Relaxed structures: P21/m TaSe3(001) on Ia-3 Lu2O3(100)

3 cells of TaSe3(001) on 1 of Lu2O3(100), with [010] along [001]; the film is strained by +3.7% and −2.9% in the plane and +0.7% along its normal. The learned potential PET-MAD placed the film on the substrate, for up to three pairs of terminations. DFT then relaxed up to 6 Å on each side of the interface, with the rest of the substrate held and the rest of the film rigid, and the same atoms of each slab alone.

The interface (64 Lu, 96 O, 72 Se and 24 Ta atoms), relaxed in r2SCAN+rVV10:
256
Lattice="10.2395 0 0 0 10.2395 0 0 0 56" pbc="T T F"
O 6.517 3.846 6.732
O 8.832 6.405 6.729
Lu 7.676 5.127 7.871
Lu 5.659 2.553 7.965
Lu 9.704 7.688 7.967
Lu 2.559 0.004 8.358
O 3.798 1.747 8.753
O 1.325 8.504 8.752
O 6.686 1.093 9.041
O 9.054 3.707 9.025
O 6.299 6.54 9.022
O 8.674 9.147 9.039
O 1.27 1.055 9.532
O 3.849 9.192 9.533
O 6.228 3.75 9.571
O 9.127 6.491 9.569
Lu 7.818 2.479 10.264
Lu 7.538 7.766 10.262
Lu 5.226 0.359 10.373
Lu 10.132 9.886 10.373
Lu 2.593 2.447 10.458
Lu 9.99 4.841 10.49
Lu 5.369 5.402 10.49
Lu 2.527 7.798 10.459
O 3.978 3.891 11.41
O 1.143 6.353 11.409
O 9.189 1.201 11.455
O 6.17 9.043 11.456
O 3.575 1.12 11.738
O 1.203 3.571 11.706
O 3.92 6.671 11.705
O 1.545 9.122 11.738
O 8.62 3.979 11.82
O 6.742 6.266 11.818
O 6.389 1.565 11.885
O 8.974 8.679 11.885
Lu 2.561 5.123 12.597
Lu 7.679 0.001 12.667
Lu 4.814 2.562 12.976
Lu 9.9 2.554 12.985
Lu 0.304 7.681 12.977
Lu 5.458 7.688 12.983
Lu 2.559 0 13.331
Lu 7.678 5.121 13.371
O 1.23 1.562 14.119
O 6.349 3.558 14.119
O 9.01 6.682 14.119
O 3.89 8.678 14.119
O 8.678 1.11 14.239
O 3.558 4.01 14.239
O 1.562 6.229 14.239
O 6.682 9.13 14.239
O 4.01 1.23 14.572
O 9.13 3.89 14.572
O 6.229 6.349 14.572
O 1.11 9.01 14.572
Lu 0 0.339 15.569
Lu 2.56 2.56 15.569
Lu 7.68 2.56 15.569
Lu 5.12 4.78 15.569
Lu 0 5.459 15.569
Lu 2.56 7.68 15.569
Lu 7.68 7.68 15.569
Lu 5.12 9.9 15.569
O 6.229 1.23 16.567
O 1.11 3.89 16.567
O 4.01 6.349 16.567
O 9.13 9.01 16.567
O 1.562 1.11 16.9
O 6.682 4.01 16.9
O 8.678 6.229 16.9
O 3.558 9.13 16.9
O 9.01 1.562 17.02
O 3.89 3.558 17.02
O 1.23 6.682 17.02
O 6.349 8.678 17.02
Lu 7.68 0 17.79
Lu 2.56 5.12 17.79
Lu 0.339 2.56 18.129
Lu 5.459 2.56 18.129
Lu 4.78 7.68 18.129
Lu 9.9 7.68 18.129
Lu 2.56 0 18.469
Lu 7.68 5.12 18.469
O 3.89 1.562 19.239
O 9.01 3.558 19.239
O 6.349 6.682 19.239
O 1.23 8.678 19.239
O 6.682 1.11 19.359
O 1.562 4.01 19.359
O 3.558 6.229 19.359
O 8.678 9.13 19.359
O 1.11 1.23 19.691
O 6.229 3.89 19.691
O 9.13 6.349 19.691
O 4.01 9.01 19.691
Lu 5.12 0.339 20.689
Lu 2.56 2.56 20.689
Lu 7.68 2.56 20.689
Lu 0 4.78 20.689
Lu 5.12 5.459 20.689
Lu 2.56 7.68 20.689
Lu 7.68 7.68 20.689
Lu 0 9.9 20.689
O 9.13 1.23 21.687
O 4.01 3.89 21.687
O 1.11 6.349 21.687
O 6.229 9.01 21.687
O 3.558 1.11 22.019
O 8.678 4.01 22.019
O 6.682 6.229 22.019
O 1.562 9.13 22.019
O 6.349 1.562 22.139
O 1.23 3.558 22.14
O 3.89 6.682 22.14
O 9.01 8.678 22.14
Lu 7.678 0 22.891
Lu 2.559 5.119 22.86
Lu 4.778 2.546 23.248
Lu 9.921 2.559 23.258
Lu 0.345 7.69 23.255
Lu 5.438 7.681 23.262
Lu 2.563 10.231 23.585
Lu 7.684 5.124 23.651
O 1.245 1.546 24.329
O 3.525 3.989 24.394
O 1.601 6.247 24.407
O 3.878 8.677 24.363
O 8.682 1.112 24.461
O 6.333 3.574 24.507
O 9.03 6.679 24.529
O 6.668 9.135 24.477
O 4.056 1.2 24.776
O 9.101 3.882 24.83
O 6.265 6.367 24.83
O 1.078 9.019 24.782
Lu 4.93 4.814 25.703
Lu 0.199 5.43 25.718
Lu 0.036 0.321 25.838
Lu 7.708 2.4 25.765
Lu 7.644 7.851 25.777
Lu 2.651 2.464 25.866
Lu 2.481 7.76 25.904
Lu 5.07 9.905 25.869
O 6.431 1.039 26.72
O 1.149 3.826 26.704
O 3.998 6.408 26.739
O 8.932 9.191 26.74
O 1.514 1.135 27.101
O 3.924 3.651 27.071
O 1.223 6.559 27.113
O 3.618 9.067 27.169
O 8.996 1.662 27.305
O 6.381 8.559 27.377
Lu 2.578 5.08 27.921
Lu 7.686 0.028 28.012
Lu 0.483 2.488 28.212
Lu 4.662 7.736 28.283
O 1.915 3.627 29.385
O 3.546 6.296 29.381
Se 6.416 4.418 29.586
Se 9.701 4.974 29.92
Se 6.72 1.495 30.723
Se 3.333 1.606 30.758
Se 10.095 1.587 30.786
Se 5.019 9.013 30.939
Se 8.431 8.961 30.894
Se 1.609 9.001 30.96
Se 3.467 5.613 31.083
Ta 8.347 3.477 31.315
Ta 1.626 3.575 31.283
Ta 5.039 3.451 31.462
Ta 6.757 9.802 32.72
Ta 10.123 9.822 32.723
Ta 3.312 9.865 32.732
Se 10.11 4.447 33.02
Se 6.721 4.494 33.03
Se 3.261 4.238 33.215
Se 1.614 7.931 33.324
Se 5.019 7.918 33.421
Se 8.447 7.89 33.429
Se 1.588 1.465 33.472
Se 5.054 1.457 33.472
Se 8.424 1.471 33.474
Se 3.325 9.932 35.496
Se 6.738 9.932 35.496
Se 10.151 9.932 35.496
Se 3.32 3.521 35.656
Se 6.733 3.521 35.656
Se 10.147 3.521 35.656
Se 1.618 7.018 35.897
Se 5.031 7.018 35.897
Se 8.444 7.018 35.897
Ta 1.616 1.559 36.215
Ta 5.029 1.559 36.215
Ta 8.442 1.559 36.215
Ta 3.325 7.986 37.617
Ta 6.738 7.986 37.617
Ta 10.151 7.986 37.617
Se 3.325 2.555 37.949
Se 6.739 2.555 37.949
Se 10.152 2.555 37.949
Se 1.618 9.917 38.226
Se 5.031 9.917 38.226
Se 8.444 9.917 38.226
Se 1.618 6.295 38.7
Se 5.031 6.295 38.7
Se 8.444 6.295 38.7
Se 3.322 8.284 40.425
Se 6.735 8.284 40.425
Se 10.149 8.284 40.425
Se 3.325 4.664 40.896
Se 6.738 4.664 40.896
Se 10.151 4.664 40.896
Se 1.618 1.781 41.173
Se 5.031 1.781 41.173
Se 8.444 1.781 41.173
Ta 1.616 6.596 41.51
Ta 5.029 6.596 41.51
Ta 8.442 6.596 41.51
Ta 3.322 2.786 42.902
Ta 6.736 2.786 42.902
Ta 10.149 2.786 42.902
Se 3.323 7.558 43.239
Se 6.736 7.558 43.239
Se 10.149 7.558 43.239
Se 1.617 0.832 43.462
Se 5.03 0.832 43.462
Se 8.443 0.832 43.462
Se 1.618 4.652 43.627
Se 5.031 4.652 43.627
Se 8.444 4.652 43.627
Se 3.326 2.82 45.643
Se 6.739 2.82 45.643
Se 10.152 2.82 45.643
Se 3.325 6.645 45.869
Se 6.738 6.645 45.869
Se 10.151 6.645 45.869
Se 1.617 10.085 46.01
Se 5.031 10.085 46.01
Se 8.444 10.085 46.01
Ta 1.619 4.681 46.365
Ta 5.032 4.681 46.365
Ta 8.445 4.681 46.365
Ta 3.325 0.856 47.695
Ta 6.738 0.856 47.695
Ta 10.151 0.856 47.695
Se 3.325 5.59 48.119
Se 6.738 5.59 48.119
Se 10.151 5.59 48.119
Se 1.617 2.778 48.364
Se 5.03 2.778 48.364
Se 8.443 2.778 48.364
Se 1.611 9.922 49.2
Se 5.024 9.922 49.2
Se 8.437 9.922 49.2

The strained slab of P21/m TaSe3(001) alone (72 Se and 24 Ta atoms), relaxed in r2SCAN+rVV10:
96
Lattice="10.2395 0 0 0 10.2395 0 0 0 33.6" pbc="T T F"
Se 3.329 4.617 7.175
Se 6.743 4.617 7.175
Se 10.156 4.617 7.175
Se 3.33 1.529 7.978
Se 6.743 1.529 7.978
Se 10.156 1.529 7.978
Se 1.623 8.997 8.219
Se 5.036 8.997 8.219
Se 8.449 8.997 8.219
Ta 1.623 3.431 8.655
Ta 5.036 3.431 8.655
Ta 8.45 3.431 8.655
Ta 3.329 9.854 9.969
Ta 6.743 9.854 9.969
Ta 10.156 9.854 9.969
Se 3.329 4.442 10.349
Se 6.742 4.442 10.349
Se 10.155 4.442 10.349
Se 1.623 7.925 10.531
Se 5.036 7.925 10.531
Se 8.45 7.925 10.531
Se 1.623 1.489 10.708
Se 5.036 1.489 10.708
Se 8.449 1.489 10.708
Se 3.333 9.93 12.725
Se 6.746 9.93 12.725
Se 10.159 9.93 12.725
Se 3.328 3.518 12.884
Se 6.741 3.518 12.884
Se 10.155 3.518 12.884
Se 1.626 7.015 13.125
Se 5.039 7.015 13.125
Se 8.452 7.015 13.125
Ta 1.624 1.556 13.444
Ta 5.037 1.556 13.444
Ta 8.45 1.556 13.444
Ta 3.333 7.983 14.846
Ta 6.746 7.983 14.846
Ta 10.159 7.983 14.846
Se 3.333 2.552 15.177
Se 6.747 2.552 15.177
Se 10.16 2.552 15.177
Se 1.626 9.914 15.455
Se 5.039 9.914 15.455
Se 8.452 9.914 15.455
Se 1.626 6.292 15.928
Se 5.039 6.292 15.928
Se 8.452 6.292 15.928
Se 3.33 8.281 17.653
Se 6.743 8.281 17.653
Se 10.156 8.281 17.653
Se 3.333 4.661 18.124
Se 6.746 4.661 18.124
Se 10.159 4.661 18.124
Se 1.626 1.778 18.402
Se 5.039 1.778 18.402
Se 8.452 1.778 18.402
Ta 1.624 6.593 18.738
Ta 5.037 6.593 18.738
Ta 8.45 6.593 18.738
Ta 3.33 2.783 20.131
Ta 6.744 2.783 20.131
Ta 10.157 2.783 20.131
Se 3.331 7.555 20.467
Se 6.744 7.555 20.467
Se 10.157 7.555 20.467
Se 1.625 0.829 20.69
Se 5.038 0.829 20.69
Se 8.451 0.829 20.69
Se 1.626 4.649 20.855
Se 5.039 4.649 20.855
Se 8.452 4.649 20.855
Se 3.334 2.817 22.872
Se 6.747 2.817 22.872
Se 10.16 2.817 22.872
Se 3.333 6.642 23.098
Se 6.746 6.642 23.098
Se 10.159 6.642 23.098
Se 1.625 10.082 23.238
Se 5.039 10.082 23.238
Se 8.452 10.082 23.238
Ta 1.627 4.678 23.594
Ta 5.04 4.678 23.594
Ta 8.453 4.678 23.594
Ta 3.333 0.853 24.924
Ta 6.746 0.853 24.924
Ta 10.159 0.853 24.924
Se 3.333 5.587 25.347
Se 6.746 5.587 25.347
Se 10.159 5.587 25.347
Se 1.625 2.775 25.593
Se 5.038 2.775 25.593
Se 8.451 2.775 25.593
Se 1.619 9.919 26.428
Se 5.032 9.919 26.428
Se 8.445 9.919 26.428

The interface (64 Lu, 96 O, 72 Se and 24 Ta atoms), relaxed in r2SCAN+rVV10:
256
Lattice="10.2395 0 0 0 10.2395 0 0 0 56" pbc="T T F"
O 8.641 6.395 6.752
Lu 4.771 7.437 7.958
Lu 9.754 7.615 7.959
Lu 7.916 5.096 8.208
Lu 2.535 0.127 8.294
O 1.357 8.552 8.689
O 3.85 1.578 8.928
O 6.37 6.756 8.908
O 9.248 3.618 8.967
O 3.634 6.191 9.016
O 8.786 9.011 9.042
O 4.071 9.027 9.052
O 6.956 0.855 9.18
O 6.459 3.995 9.397
O 1.242 1.13 9.489
O 9.104 6.34 9.524
Lu 7.758 2.461 10.142
Lu 5.287 0.431 10.183
Lu 5.215 5.334 10.371
Lu 2.547 7.615 10.357
Lu 7.63 7.798 10.397
Lu 10.178 9.929 10.361
Lu 2.668 2.428 10.453
Lu 10.121 4.731 10.508
O 9.194 1.216 11.447
O 4.031 3.875 11.415
O 1.131 6.339 11.363
O 6.14 9.032 11.409
O 3.576 1.097 11.745
O 1.256 3.55 11.74
O 6.685 6.244 11.73
O 1.57 9.105 11.67
O 6.373 1.624 11.817
O 8.688 4.011 11.79
O 3.877 6.683 11.832
O 8.98 8.693 11.881
Lu 7.64 0.053 12.611
Lu 2.584 5.116 12.622
Lu 4.822 2.536 12.962
Lu 9.899 2.548 12.97
Lu 0.331 7.689 12.954
Lu 5.445 7.681 12.953
Lu 7.667 5.125 13.309
Lu 2.564 10.225 13.29
O 1.23 1.562 14.095
O 6.349 3.558 14.095
O 9.01 6.682 14.095
O 3.89 8.678 14.095
O 8.678 1.11 14.215
O 3.558 4.01 14.215
O 1.562 6.229 14.215
O 6.682 9.13 14.215
O 4.01 1.23 14.547
O 9.13 3.89 14.547
O 6.229 6.349 14.547
O 1.11 9.01 14.547
Lu 0 0.339 15.545
Lu 2.56 2.56 15.545
Lu 7.68 2.56 15.545
Lu 5.12 4.78 15.545
Lu 0 5.459 15.545
Lu 2.56 7.68 15.545
Lu 7.68 7.68 15.545
Lu 5.12 9.9 15.545
O 6.229 1.23 16.543
O 1.11 3.89 16.543
O 4.01 6.349 16.543
O 9.13 9.01 16.543
O 1.562 1.11 16.876
O 6.682 4.01 16.876
O 8.678 6.229 16.876
O 3.558 9.13 16.876
O 9.01 1.562 16.996
O 3.89 3.558 16.996
O 1.23 6.682 16.996
O 6.349 8.678 16.996
Lu 7.68 0 17.766
Lu 2.56 5.12 17.766
Lu 0.339 2.56 18.105
Lu 5.459 2.56 18.105
Lu 4.78 7.68 18.105
Lu 9.9 7.68 18.105
Lu 2.56 0 18.445
Lu 7.68 5.12 18.445
O 3.89 1.562 19.215
O 9.01 3.558 19.215
O 6.349 6.682 19.215
O 1.23 8.678 19.215
O 6.682 1.11 19.335
O 1.562 4.01 19.335
O 3.558 6.229 19.335
O 8.678 9.13 19.335
O 1.11 1.23 19.667
O 6.229 3.89 19.667
O 9.13 6.349 19.667
O 4.01 9.01 19.667
Lu 5.12 0.339 20.665
Lu 2.56 2.56 20.665
Lu 7.68 2.56 20.665
Lu 0 4.78 20.665
Lu 5.12 5.459 20.665
Lu 2.56 7.68 20.665
Lu 7.68 7.68 20.665
Lu 0 9.9 20.665
O 9.13 1.23 21.663
O 4.01 3.89 21.663
O 1.11 6.349 21.663
O 6.229 9.01 21.663
O 3.558 1.11 21.995
O 8.678 4.01 21.995
O 6.682 6.229 21.995
O 1.562 9.13 21.995
O 6.349 1.562 22.115
O 1.23 3.558 22.115
O 3.89 6.682 22.115
O 9.01 8.678 22.115
Lu 7.672 0.01 22.879
Lu 2.568 5.119 22.874
Lu 4.78 2.557 23.214
Lu 9.908 2.558 23.224
Lu 0.345 7.699 23.227
Lu 5.424 7.703 23.229
Lu 7.683 5.146 23.575
Lu 2.588 10.208 23.575
O 1.254 1.549 24.311
O 6.357 3.585 24.28
O 3.543 3.977 24.439
O 1.561 6.246 24.394
O 3.882 8.663 24.371
O 6.658 9.155 24.445
O 8.673 1.127 24.456
O 9.006 6.703 24.49
O 4.078 1.222 24.786
O 9.126 3.898 24.812
O 6.237 6.381 24.766
O 1.072 9.028 24.751
Lu 7.661 2.586 25.732
Lu 5.075 4.859 25.723
Lu 0.145 5.502 25.675
Lu 7.569 7.842 25.745
Lu 0.01 0.314 25.773
Lu 2.612 2.469 25.762
Lu 2.509 7.792 25.962
Lu 5.013 9.856 25.951
O 3.815 6.243 26.636
O 1.176 3.912 26.684
O 8.97 9.15 26.706
O 6.236 1.225 27.009
O 6.628 4.014 27
O 3.358 9.353 27.03
O 1.429 1.227 27.092
O 1.118 6.603 27.176
O 6.392 8.734 27.242
O 8.911 1.669 27.302
O 3.887 3.506 27.25
Lu 2.507 5.197 27.85
Lu 7.697 10.153 27.934
Lu 0.375 2.571 28.086
Lu 5.54 2.804 28.172
O 1.643 3.8 29.398
Se 6.476 4.994 29.935
Se 9.677 5.353 30.1
Se 3.416 5.767 30.573
Se 6.66 1.938 30.828
Se 3.321 2.026 30.803
Se 10.048 1.941 30.861
Se 1.579 9.416 31.004
Se 4.963 9.378 31.009
Se 8.381 9.375 30.98
Ta 1.58 3.984 31.269
Ta 8.363 3.847 31.477
Ta 4.967 3.931 31.613
Ta 3.28 0.023 32.784
Ta 6.688 10.192 32.778
Ta 10.096 10.219 32.782
Se 10.117 4.811 33.142
Se 6.713 4.879 33.202
Se 3.205 4.779 33.291
Se 1.578 8.316 33.316
Se 4.967 8.304 33.349
Se 8.383 1.846 33.55
Se 1.559 1.86 33.535
Se 8.397 8.282 33.465
Se 4.997 1.859 33.555
Se 3.282 0.051 35.546
Se 6.695 0.051 35.546
Se 10.108 0.051 35.546
Se 3.277 3.879 35.706
Se 6.691 3.879 35.706
Se 10.104 3.879 35.706
Se 1.575 7.376 35.947
Se 4.988 7.376 35.947
Se 8.401 7.376 35.947
Ta 1.573 1.917 36.265
Ta 4.986 1.917 36.265
Ta 8.399 1.917 36.265
Ta 3.282 8.344 37.667
Ta 6.695 8.344 37.667
Ta 10.108 8.344 37.667
Se 3.283 2.913 37.998
Se 6.696 2.913 37.998
Se 10.109 2.913 37.998
Se 1.575 0.035 38.276
Se 4.988 0.035 38.276
Se 8.401 0.035 38.276
Se 1.575 6.653 38.75
Se 4.988 6.653 38.75
Se 8.401 6.653 38.75
Se 3.279 8.642 40.475
Se 6.692 8.642 40.475
Se 10.106 8.642 40.475
Se 3.282 5.022 40.945
Se 6.695 5.022 40.945
Se 10.108 5.022 40.945
Se 1.575 2.138 41.223
Se 4.988 2.138 41.223
Se 8.401 2.138 41.223
Ta 1.573 6.953 41.559
Ta 4.986 6.953 41.559
Ta 8.399 6.953 41.559
Ta 3.28 3.144 42.952
Ta 6.693 3.144 42.952
Ta 10.106 3.144 42.952
Se 3.28 7.916 43.288
Se 6.693 7.916 43.288
Se 10.106 7.916 43.288
Se 1.574 1.189 43.512
Se 4.987 1.189 43.512
Se 8.4 1.189 43.512
Se 1.575 5.01 43.676
Se 4.988 5.01 43.676
Se 8.401 5.01 43.676
Se 3.283 3.178 45.693
Se 6.696 3.178 45.693
Se 10.109 3.178 45.693
Se 3.282 7.003 45.919
Se 6.695 7.003 45.919
Se 10.108 7.003 45.919
Se 1.575 0.203 46.06
Se 4.988 0.203 46.06
Se 8.401 0.203 46.06
Ta 1.576 5.039 46.415
Ta 4.989 5.039 46.415
Ta 8.402 5.039 46.415
Ta 3.282 1.213 47.745
Ta 6.695 1.213 47.745
Ta 10.108 1.213 47.745
Se 3.282 5.947 48.169
Se 6.695 5.947 48.169
Se 10.108 5.947 48.169
Se 1.574 3.136 48.414
Se 4.987 3.136 48.414
Se 8.4 3.136 48.414
Se 1.568 0.041 49.25
Se 4.981 0.041 49.25
Se 8.394 0.041 49.25
